Relaxed surfaces of Hf3Zn3N (Fd-3m)

Miller indices refer to the conventional cell with roughly a = 11.9 Å. A slab's termination, or an adsorbate's site, needn't be the most stable one. Unless it was free, the lattice is the bulk crystal's, which may come from another functional.

A (111) slab with N added as an adsorbate (Hf24N9Zn24), relaxed in RPBE with the first 43 atoms held:
57
Lattice="8.585 0 0 -4.2925 7.4349 0 0 0 29.0193" pbc="T T F"
N -2.146 6.196 6.577
Zn 2.146 3.717 7.189
Hf 2.146 0.535 7.625
Hf -0.609 5.308 7.625
Hf 4.902 5.308 7.625
Zn 5.076 0.452 7.769
Zn 7.802 0.452 7.769
Zn 6.439 2.813 7.769
Hf 0.558 2.801 9.335
Hf 3.734 2.801 9.335
Hf 2.146 5.551 9.335
N 2.146 1.239 9.755
Zn 6.439 1.239 9.755
N 0 4.957 9.755
N 4.293 4.957 9.755
Hf -2.146 4.362 10.175
Hf -3.734 7.112 10.175
Hf -0.558 7.112 10.175
Zn -0.729 2.057 11.805
Zn 5.022 2.057 11.805
Zn 2.146 7.038 11.805
Hf 2.146 1.884 11.927
Hf 0.558 4.634 11.927
Hf 3.734 4.634 11.927
Zn -2.146 6.196 12.401
Zn 0 0 13.26
Zn 4.293 0 13.26
Zn -2.146 3.717 13.26
N 2.146 3.717 13.26
Zn 6.439 1.239 14.119
Hf 0.558 2.801 14.592
Hf 3.734 2.801 14.592
Hf 2.146 5.551 14.592
Zn 2.146 0.397 14.714
Zn -0.729 5.378 14.714
Zn 5.022 5.378 14.714
Hf 4.851 0.322 16.344
Hf 8.027 0.322 16.344
Hf 6.439 3.073 16.344
N 0 2.478 16.764
N 4.293 2.478 16.764
Zn -2.146 6.196 16.764
N 2.146 6.196 16.764
Hf 2.146 1.88 17.144
Hf 0.555 4.636 17.144
Hf 3.738 4.637 17.144
Zn -2.145 4.583 18.785
Zn -3.542 7.003 18.785
Zn -0.748 7.003 18.785
Hf -0.588 2.139 18.965
Hf 4.881 2.139 18.964
Hf 2.147 6.874 18.964
Zn 2.147 3.718 19.43
N 6.438 1.238 19.933
Zn 2.148 1.325 20.013
Zn 0.074 4.915 20.013
Zn 4.221 4.915 20.012

A (111) slab with C added as an adsorbate (CHf24N8Zn24), relaxed in RPBE with the first 43 atoms held:
57
Lattice="8.585 0 0 -4.2925 7.4349 0 0 0 29.0193" pbc="T T F"
N -2.146 6.196 6.577
Zn 2.146 3.717 7.189
Hf 2.146 0.535 7.625
Hf -0.609 5.308 7.625
Hf 4.902 5.308 7.625
Zn 5.076 0.452 7.769
Zn 7.802 0.452 7.769
Zn 6.439 2.813 7.769
Hf 0.558 2.801 9.335
Hf 3.734 2.801 9.335
Hf 2.146 5.551 9.335
N 2.146 1.239 9.755
Zn 6.439 1.239 9.755
N 0 4.957 9.755
N 4.293 4.957 9.755
Hf -2.146 4.362 10.175
Hf -3.734 7.112 10.175
Hf -0.558 7.112 10.175
Zn -0.729 2.057 11.805
Zn 5.022 2.057 11.805
Zn 2.146 7.038 11.805
Hf 2.146 1.884 11.927
Hf 0.558 4.634 11.927
Hf 3.734 4.634 11.927
Zn -2.146 6.196 12.401
Zn 0 0 13.26
Zn 4.293 0 13.26
Zn -2.146 3.717 13.26
N 2.146 3.717 13.26
Zn 6.439 1.239 14.119
Hf 0.558 2.801 14.592
Hf 3.734 2.801 14.592
Hf 2.146 5.551 14.592
Zn 2.146 0.397 14.714
Zn -0.729 5.378 14.714
Zn 5.022 5.378 14.714
Hf 4.851 0.322 16.344
Hf 8.027 0.322 16.344
Hf 6.439 3.073 16.344
N 0 2.478 16.764
N 4.293 2.478 16.764
Zn -2.146 6.196 16.764
N 2.146 6.196 16.764
Hf 2.146 1.878 17.158
Hf 0.553 4.637 17.158
Hf 3.739 4.637 17.158
Zn -2.146 4.584 18.789
Zn -3.543 7.005 18.789
Zn -0.75 7.005 18.789
Hf -0.572 2.149 18.983
Hf 4.864 2.149 18.983
Hf 2.146 6.856 18.983
Zn 2.146 3.721 19.443
C 6.439 1.24 20.013
Zn 2.146 1.331 20.043
Zn 0.076 4.915 20.045
Zn 4.216 4.915 20.045
